Relaxed point defects in CuKCO3 (Ibca)

Each is one defect in a periodic cell, named by the atoms that it adds and removes. Nearby atoms may have rearranged, and its site needn't be the most stable one. Unless it was free, the lattice is the bulk crystal's, which may come from another functional.

C in place of one O atom (C17Cu16K16O47, charge +1, atomic moments summing to 0.9 μB), loosely relaxed in r2SCAN:
96
Lattice="-2.8146 -2.8882 9.8659 -11.2583 0 0 -5.6292 -11.5528 0" pbc="T T T"
Cu -9.857 -9.433 0.038
Cu -9.893 -6.489 0.014
Cu -4.195 -6.549 0.011
Cu -12.663 -5.08 0
Cu -7.05 -4.994 0.023
Cu -9.87 -3.668 0.007
Cu -4.207 -3.661 0.02
Cu -7.004 -2.112 0.006
Cu -1.406 -2.142 0.024
Cu -4.216 -0.762 0.029
Cu -9.78 -0.715 0.002
Cu -7.044 -10.924 0.135
Cu -6.783 -7.988 0.196
C -5.613 -9.481 0.872
O -12.139 -10.872 1.731
O -13.308 -8.027 1.749
O -10.457 -3.599 1.749
O -10.449 -9.344 1.775
O -7.678 -7.951 1.846
O -3.757 -6.518 1.79
O -9.363 -6.417 1.772
O -12.142 -5.139 1.76
O -6.516 -5.065 1.778
O -4.785 -3.579 1.763
O -7.577 -2.185 1.753
O -2.014 -2.248 1.76
O -9.273 -0.658 1.767
O -3.687 -0.699 1.789
O -6.684 -11.106 1.952
C -5.878 -10.081 2.141
C -11.303 -10.119 2.375
C -14.143 -7.268 2.396
C -8.533 -7.164 2.425
C -11.292 -4.373 2.376
C -5.654 -4.307 2.391
C -2.843 -1.478 2.4
C -8.418 -1.423 2.381
O -5.493 -9.761 3.29
K -14.085 -10.131 3.518
K -11.332 -7.239 3.545
K -2.832 -4.362 3.55
K -11.229 -1.543 3.494
K -8.555 -10.075 3.604
K -5.723 -7.072 3.602
K -8.48 -4.286 3.552
K -5.624 -1.446 3.583
O -11.318 -10.132 3.654
O -14.123 -7.268 3.671
O -8.554 -7.143 3.702
O -11.285 -4.371 3.652
O -5.662 -4.287 3.669
O -2.83 -1.484 3.675
O -8.418 -1.427 3.657
O -16.704 -13.044 6.094
K -16.845 -10.076 6.241
O -14.058 -10.115 6.217
O -8.436 -10.108 6.247
O -11.249 -7.236 6.236
O -5.618 -7.211 6.23
O -14.034 -4.334 6.242
O -8.383 -4.329 6.229
K -13.933 -12.993 6.345
O -11.132 -12.982 6.303
K -8.348 -13.005 6.34
K -11.211 -4.365 6.333
K -11.24 -10.107 6.371
K -14.056 -7.215 6.36
K -8.443 -7.198 6.379
K -5.583 -4.315 6.364
C -16.71 -12.999 7.366
C -14.065 -10.106 7.496
C -8.408 -10.097 7.524
C -11.249 -7.23 7.512
C -5.613 -7.224 7.508
C -14.024 -4.319 7.518
C -8.391 -4.324 7.504
C -11.146 -12.976 7.578
O -15.919 -13.777 8.038
O -17.516 -12.168 7.95
O -14.913 -10.864 8.12
O -7.514 -9.36 8.114
O -13.218 -9.341 8.115
O -16.024 -7.999 8.112
O -10.398 -7.989 8.138
O -12.093 -6.465 8.134
O -6.451 -6.461 8.14
O -9.245 -5.08 8.127
O -13.163 -3.554 8.121
O -7.539 -3.566 8.131
O -10.277 -13.721 8.204
O -12.012 -12.235 8.194
O -9.263 -10.814 8.183
O -14.877 -5.065 8.155
Cu -18.295 -12.315 9.613
Cu -15.434 -13.689 9.816
Cu -15.525 -10.794 9.865
